Relaxed point defects in MgGeP2 (Pna21)

Each is one defect in a periodic cell, named by the atoms that it adds and removes. Nearby atoms may have rearranged, and its site needn't be the most stable one. Unless it was free, the lattice is the bulk crystal's, which may come from another functional.

Li in place of one Mg atom (Ge16LiMg15P32, charge +1), loosely relaxed in r2SCAN:
64
Lattice="-6.7435 -8.1087 6.4777 6.7435 -8.1087 6.4777 -6.7435 8.1087 6.4777" pbc="T T T"
P 0.651 -2.942 2.493
P -2.751 -1.207 2.644
Ge -0.482 -1.041 3.229
P -4.319 -3.657 5.518
P -0.53 -0.932 5.579
P -3.725 -7.248 5.801
P 2.66 -6.969 5.762
P -0.663 -5.079 5.754
P -4.053 1.109 5.795
Ge -5.916 -7.023 6.422
Mg -3.001 -1.124 6.413
Mg -6.208 5.189 6.415
Ge 0.409 -7.017 6.522
Ge -2.857 -5.235 6.518
Mg 0.592 -2.983 6.522
Ge -6.281 1.099 6.466
Ge -2.863 2.983 6.519
Ge 3.361 -4.986 6.608
Li -6.22 -2.666 6.809
P -6.379 -7.185 8.747
P 0.364 -7.136 8.842
P -2.992 -5.007 8.844
P 3.676 -4.979 8.841
P -6.361 0.945 8.808
P 0.614 -10.955 8.867
P -2.883 3.116 8.879
P -2.746 -1.167 8.959
P -2.727 -9.248 9.062
P -6.102 -2.924 9.132
P 0.661 -2.89 9.055
Mg -7.36 -5.054 9.638
Ge -3.876 -11.174 9.674
Ge 2.763 -11.25 9.658
Ge -0.498 -9.094 9.744
Mg 2.721 -7.183 9.748
Mg -4.037 -7.139 9.694
Mg -0.638 -4.994 9.738
Ge -3.872 -3.049 9.747
Ge -7.211 -0.995 9.743
Ge -0.526 -0.984 9.707
Mg -3.991 0.971 9.653
Mg -7.395 3.074 9.672
P -3.736 -11.174 12.031
P -0.451 -0.68 12.036
P 0.475 -12.894 12.132
P -0.355 -8.968 12.057
P -10.548 -3.19 12.11
P -3.666 -3.116 12.074
P -7.02 -0.882 12.059
P -4.077 -7.009 12.221
P -7.423 -5.202 12.196
P -0.68 -5.105 12.266
Mg -6.067 -3.1 12.804
Ge -2.903 -5.113 12.948
Mg -2.7 -9.02 12.964
Ge -6.303 -7.106 12.956
Mg -9.312 -1.213 13.037
Mg -2.769 -0.938 13.057
P -6.354 -7.179 15.288
P -3.019 -5.04 15.274
P -2.681 -9.257 15.49
Mg -3.984 -7.183 16.206
Mg -7.209 -4.964 16.203
Ge -3.861 -11.1 16.259

Li in place of one Mg atom (Ge16LiMg15P32, atomic moments summing to 0.5 μB), loosely relaxed in r2SCAN:
64
Lattice="-6.7435 -8.1087 6.4777 6.7435 -8.1087 6.4777 -6.7435 8.1087 6.4777" pbc="T T T"
P 0.67 -2.921 2.498
Ge -0.493 -1.042 3.238
P -4.346 -3.638 5.534
P -0.531 -0.938 5.59
P -0.688 -5.081 5.749
P -3.79 -7.233 5.803
P 2.678 -6.98 5.775
P -4.053 1.114 5.78
Ge -5.985 -7.007 6.439
Mg -3.007 -1.126 6.4
Mg -6.198 5.187 6.422
Ge 0.456 -6.997 6.504
Ge -2.885 -5.23 6.514
Ge 3.873 -5.048 6.453
Mg 0.603 -3.017 6.515
Ge -6.279 1.101 6.465
Ge -2.869 2.99 6.528
Li -6.292 -2.677 6.818
P -6.392 -7.176 8.773
P 0.39 -7.123 8.834
P -2.999 -5.012 8.845
P 3.743 -4.968 8.797
P -6.348 0.946 8.808
P 0.61 -10.95 8.875
P -2.921 3.122 8.883
P -2.712 -9.24 9.04
P -2.743 -1.172 8.951
P 3.982 -9.313 9.125
P -6.102 -2.924 9.143
P 0.664 -2.895 9.051
Ge 2.757 -11.248 9.678
Ge -3.858 -11.147 9.73
Ge -0.489 -9.07 9.736
Mg -4.039 -7.15 9.697
Mg 2.757 -7.124 9.712
Mg -7.385 -5.043 9.695
Mg -0.634 -4.997 9.73
Ge -3.872 -3.051 9.748
Ge -7.217 -0.99 9.743
Ge -0.526 -0.995 9.717
Mg -3.988 0.957 9.703
Mg -7.374 3.09 9.67
P -0.365 -8.954 12.05
P 0.359 -12.884 12.148
P -3.791 -11.22 12.057
P -10.549 -3.195 12.083
P -3.687 -3.136 12.078
P -7.058 -0.859 12.063
P -0.473 -0.698 12.051
P -4.082 -7.025 12.232
P -7.414 -5.196 12.24
P -0.686 -5.102 12.268
Mg -6.088 -3.068 12.81
Mg -2.728 -9.086 12.921
Ge -6.307 -7.114 12.974
Ge -2.908 -5.125 12.956
Mg -9.352 -1.197 13.016
Mg -2.814 -0.945 13.045
P -6.357 -7.182 15.308
P -3.01 -5.035 15.287
P -2.681 -9.255 15.472
Ge -3.84 -11.134 16.219
Mg -3.979 -7.19 16.203
Mg -7.248 -4.963 16.193

Li in place of one Mg atom (Ge40LiMg39P80, charge -1), relaxed in r2SCAN:
160
Lattice="0 16.2173 0 6.7435 8.1087 -12.9555 -13.4869 8.1087 -6.4777" pbc="T T T"
P -6.342 17.136 -17.086
P -2.964 19.369 -17.09
P -6.345 25.244 -17.092
P -2.956 27.467 -17.082
P -6.071 21.414 -16.956
P -2.708 15.096 -16.897
P -2.713 23.199 -16.899
P -6.08 29.507 -16.896
Ge -3.854 13.189 -16.188
Ge -7.226 15.199 -16.185
Ge -0.483 15.192 -16.184
Mg -3.976 17.22 -16.216
Mg -7.325 19.324 -16.242
Mg -0.61 19.288 -16.207
Ge -3.886 21.301 -16.191
Ge -7.202 23.281 -16.191
Ge -0.496 23.303 -16.186
Mg -3.982 25.31 -16.216
Mg -7.342 27.389 -16.203
Mg -0.593 27.396 -16.201
P -3.783 13.076 -13.844
P 2.973 13.066 -13.841
P -7.157 15.302 -13.842
P -0.407 15.299 -13.841
P -3.775 21.18 -13.844
P 2.955 21.178 -13.846
P -7.15 23.414 -13.84
P -0.417 23.409 -13.842
P -0.661 11.038 -13.658
P -4.038 17.336 -13.666
P 2.73 17.317 -13.654
P -7.406 19.145 -13.68
P -0.66 19.136 -13.661
P 2.705 25.443 -13.659
P -4.04 25.453 -13.666
P -7.41 27.256 -13.66
Ge 3.887 11.121 -12.957
Mg -6.148 13.15 -12.961
Mg 0.615 13.148 -12.963
Mg -9.522 15.229 -12.957
Mg -2.773 15.229 -12.964
Mg 4.049 15.199 -12.974
Ge -9.624 19.245 -12.95
Ge 3.86 19.238 -12.953
Mg -6.141 21.256 -12.975
Mg 0.593 21.255 -12.966
Mg -9.513 23.337 -12.967
Mg -2.781 23.335 -12.969
Mg 3.973 23.333 -12.971
Ge -2.886 11.135 -12.947
Ge -6.263 17.246 -12.948
Ge 0.502 17.236 -12.946
Ge -2.887 19.241 -12.948
Ge 0.486 25.348 -12.948
Ge -6.263 25.352 -12.943
Ge -9.634 27.355 -12.94
P 0.41 9.022 -10.604
P -9.708 11.249 -10.603
P 3.78 11.246 -10.612
P -2.961 11.252 -10.604
P -6.334 17.135 -10.604
P 0.414 17.13 -10.604
P -9.705 19.355 -10.607
P -2.96 19.357 -10.605
P 3.78 19.356 -10.61
P -6.332 25.247 -10.599
P 4.037 6.984 -10.427
P -6.084 13.293 -10.42
P 0.669 13.289 -10.422
P -9.458 15.083 -10.422
P -2.709 15.095 -10.42
P 4.051 15.092 -10.423
P -6.081 21.398 -10.427
P 0.665 21.397 -10.425
P -9.454 23.204 -10.423
P -2.709 23.204 -10.425
Mg -3.97 9.098 -9.718
Mg 2.778 9.101 -9.726
Mg -7.35 11.18 -9.714
Mg -0.595 11.179 -9.726
Ge -10.608 13.181 -9.672
Ge -3.861 13.192 -9.706
Ge 2.9 13.191 -9.717
Ge -7.24 15.197 -9.704
Ge -0.482 15.19 -9.707
Mg -10.718 17.198 -9.717
Mg -3.974 17.208 -9.719
Mg 2.783 17.195 -9.726
Mg -7.343 19.287 -9.722
Mg -0.596 19.283 -9.727
Ge -10.599 21.298 -9.709
Ge -3.858 21.299 -9.71
Ge 2.892 21.299 -9.712
Ge -7.23 23.304 -9.709
Ge -0.486 23.301 -9.708
Mg -10.72 25.318 -9.71
P 2.96 4.967 -7.371
P -0.41 7.192 -7.368
P -10.604 13.064 -7.35
P -3.791 13.075 -7.363
P 2.964 13.074 -7.371
P -7.179 15.305 -7.36
P -0.412 15.3 -7.364
P -10.518 21.188 -7.367
P -3.778 21.186 -7.367
P -7.154 23.407 -7.366
P -10.79 9.231 -7.173
P -4.033 9.229 -7.177
P 2.705 9.234 -7.186
P -7.418 11.031 -7.178
P -0.665 11.036 -7.187
P -10.782 17.346 -7.178
P -4.039 17.341 -7.178
P 2.704 17.341 -7.183
P -7.404 19.148 -7.18
P -0.664 19.14 -7.189
Mg 0.598 5.039 -6.48
Mg -2.768 7.118 -6.472
Ge -6.262 9.134 -6.468
Ge 0.483 9.133 -6.464
Ge -13.025 9.15 -6.479
Ge -2.888 11.135 -6.466
Ge -9.658 11.159 -6.481
Li -12.892 13.138 -6.47
Mg -6.163 13.148 -6.49
Mg 0.603 13.147 -6.488
Mg -9.566 15.192 -6.492
Mg -2.777 15.228 -6.485
Ge -13.016 17.228 -6.483
Ge -6.266 17.238 -6.466
Ge 0.483 17.241 -6.461
Ge -9.632 19.243 -6.47
Ge -2.884 19.245 -6.462
Mg -12.883 21.258 -6.483
Mg -6.141 21.258 -6.481
Mg -9.522 23.348 -6.485
P -6.33 9.025 -4.123
P 0.405 9.028 -4.127
P -2.964 11.249 -4.125
P -6.33 17.133 -4.124
P 0.4 17.146 -4.119
P -2.945 19.358 -4.122
P 0.669 5.192 -3.956
P -6.072 5.181 -3.942
P -2.694 6.983 -3.937
P -6.084 13.292 -3.947
P 0.666 13.29 -3.95
P -2.705 15.091 -3.946
Mg -0.582 3.095 -3.192
Ge -3.845 5.082 -3.224
Ge -0.469 7.087 -3.192
Mg -3.964 9.087 -3.241
Mg -0.597 11.179 -3.242
Ge -3.861 13.192 -3.232
Ge -0.482 15.194 -3.227
Mg -3.964 17.208 -3.242
P -0.329 7.142 -0.868
P -0.406 15.292 -0.89
P -0.637 2.965 -0.666
P -0.661 11.045 -0.703
